Relaxed surfaces of Zr4AlSnC2 (P-6m2)

Miller indices refer to the conventional cell with roughly a = 3.3 Å, c = 14.7 Å. A slab's termination, or an adsorbate's site, needn't be the most stable one. Unless it was free, the lattice is the bulk crystal's, which may come from another functional.

A (0001) slab with H added as an adsorbate (Al3C6HSn3Zr12), relaxed in RPBE with the first 15 atoms held:
25
Lattice="0 5.8371 0 -5.0551 2.9186 0 0 0 27.2591" pbc="T T F"
Sn -3.37 1.946 6.067
Sn 0 1.946 6.067
Sn -1.685 4.864 6.067
Zr 0 0 8.721
Zr -1.685 2.919 8.721
Zr -3.37 5.837 8.721
C -1.685 0.973 9.973
C -3.37 3.891 9.973
C 0 3.891 9.973
Zr -3.37 1.946 11.234
Zr 0 1.946 11.234
Zr -1.685 4.864 11.234
Al 0 0 13.615
Al -1.685 2.919 13.615
Al -3.37 5.837 13.615
Zr -3.37 1.946 16.004
Zr 0 1.946 15.973
Zr -1.685 4.864 16.004
C -1.674 0.979 17.27
C -3.381 3.898 17.27
C 0 3.878 17.27
Zr 0 0.042 18.492
Zr -1.649 2.898 18.492
Zr -3.406 5.816 18.492
H 0 1.946 19.514

A (0001) slab with H added as an adsorbate (Al3C6HSn3Zr12), relaxed in RPBE with the first 15 atoms held:
25
Lattice="0 5.8371 0 -5.0551 2.9186 0 0 0 27.2591" pbc="T T F"
Sn -3.37 1.946 6.067
Sn 0 1.946 6.067
Sn -1.685 4.864 6.067
Zr 0 0 8.721
Zr -1.685 2.919 8.721
Zr -3.37 5.837 8.721
C -1.685 0.973 9.973
C -3.37 3.891 9.973
C 0 3.891 9.973
Zr -3.37 1.946 11.234
Zr 0 1.946 11.234
Zr -1.685 4.864 11.234
Al 0 0 13.615
Al -1.685 2.919 13.615
Al -3.37 5.837 13.615
Zr 0 1.926 16.002
Zr -3.353 1.956 16.002
Zr -1.702 4.874 16.002
C 0 3.891 17.182
C -1.685 0.973 17.304
C -3.37 3.891 17.304
Zr -1.629 2.951 18.511
Zr 0 5.772 18.511
Zr -3.426 5.87 18.511
H 0 3.891 19.7
